Relaxed structures from a DFT study of these cases:
- bulk wurtzite ZnO; stress-free
- bulk fluorite-type NiSi2; stress-free
- a shorted capacitor of wurtzite ZnO (0001) between Si-ended NiSi2(111) electrodes; 8 cation planes thick, fluorite-type NiSi2 strained to fit the film, abrupt single-domain model

They can include metastable forms, forms that only their symmetry keeps from distorting, and reference structures, such as a clean host or a free molecule. Many lattices were held, and may come from another functional. Learned potentials proposed many of the starting structures, and made any amorphous part.

A periodic stack of film and electrode (9 Ni, 32 O, 18 Si and 32 Zn atoms), relaxed in r2SCAN+rVV10 with its third lattice vector free:
91
Lattice="6.4546 0 0 -3.2273 5.5898 0 1.1491 1.8958 30.788" pbc="T T T"
Zn 0.288 0.014 0.002
Zn 4.719 2.57 0.002
Zn 1.484 3.048 0.008
O 4.877 2.698 1.949
O 0.012 5.594 1.855
O 1.532 2.829 1.952
O 3.315 5.661 1.95
Zn 3.244 3.73 2.422
Zn 4.881 0.861 2.614
Zn 1.675 0.996 2.615
Zn -0.064 3.742 2.613
O 3.241 3.721 4.442
O 1.646 0.942 4.56
O 4.853 0.9 4.559
O -0.011 3.735 4.558
Zn 1.636 2.825 5.159
Zn 4.821 2.782 5.158
Zn 0.009 5.586 5.225
Zn 3.262 5.559 5.157
O 1.625 2.793 7.126
O 4.845 2.78 7.125
O 3.245 5.572 7.125
O 0.01 5.58 7.174
Zn 1.618 0.932 7.777
Zn 4.864 0.919 7.778
Zn 0.003 3.707 7.779
Zn 3.239 3.714 7.784
O 1.616 0.933 9.742
O 4.846 0.934 9.743
O 0.005 3.727 9.743
O 3.232 3.728 9.744
Zn 1.617 2.796 10.382
Zn 4.846 2.797 10.383
Zn 0.003 5.592 10.381
Zn 3.231 5.593 10.382
O 1.613 2.787 12.345
O 4.841 2.803 12.347
O 3.213 5.592 12.346
O -0.006 5.591 12.352
Zn 1.598 0.927 12.991
Zn 4.832 0.942 12.989
Zn 0.004 3.723 12.99
Zn 3.221 3.728 12.98
O 3.224 3.733 14.939
O 4.832 0.976 14.956
O 0.039 3.719 14.957
O -1.641 6.498 14.958
Zn 1.648 2.77 15.606
Zn 4.845 2.845 15.6
Zn 0.003 5.594 15.553
Zn 3.185 5.582 15.607
O 0 5.595 17.512
O 1.704 2.703 17.57
O 4.878 2.932 17.561
O 3.094 5.564 17.57
Zn 0.107 3.738 18.187
Zn -1.661 6.428 18.189
Zn 1.549 6.618 18.188
Zn 3.23 3.733 18.439
Si 4.354 1.862 20.457
Si 1.073 3.79 20.459
Si 4.382 5.669 20.469
Ni 3.261 3.765 21.119
Ni 6.493 1.921 21.306
Ni 0.051 5.634 21.359
Si 2.196 1.924 21.966
Si 5.384 3.773 21.965
Si 2.221 5.618 21.964
Si 3.27 3.774 23.486
Si 6.499 1.931 23.567
Si 0.059 5.649 23.599
Ni 2.203 1.919 24.316
Ni 5.405 3.8 24.316
Ni 2.242 5.636 24.311
Si 4.368 1.915 25.121
Si 1.135 3.787 25.115
Si 4.371 5.652 25.239
Si 2.214 1.905 26.725
Si 5.437 3.827 26.73
Si 2.269 5.656 26.727
Ni 1.152 3.795 27.342
Ni 4.383 1.925 27.353
Ni 4.386 5.66 27.598
Si 6.438 2.083 28.326
Si 3.209 3.623 28.327
Si 0.27 5.656 28.337
O 6.153 2.585 30.007
O 2.92 3.104 30.004
O 0.863 5.641 30.015
Zn 4.386 1.918 30.706
O 4.388 5.634 30.665
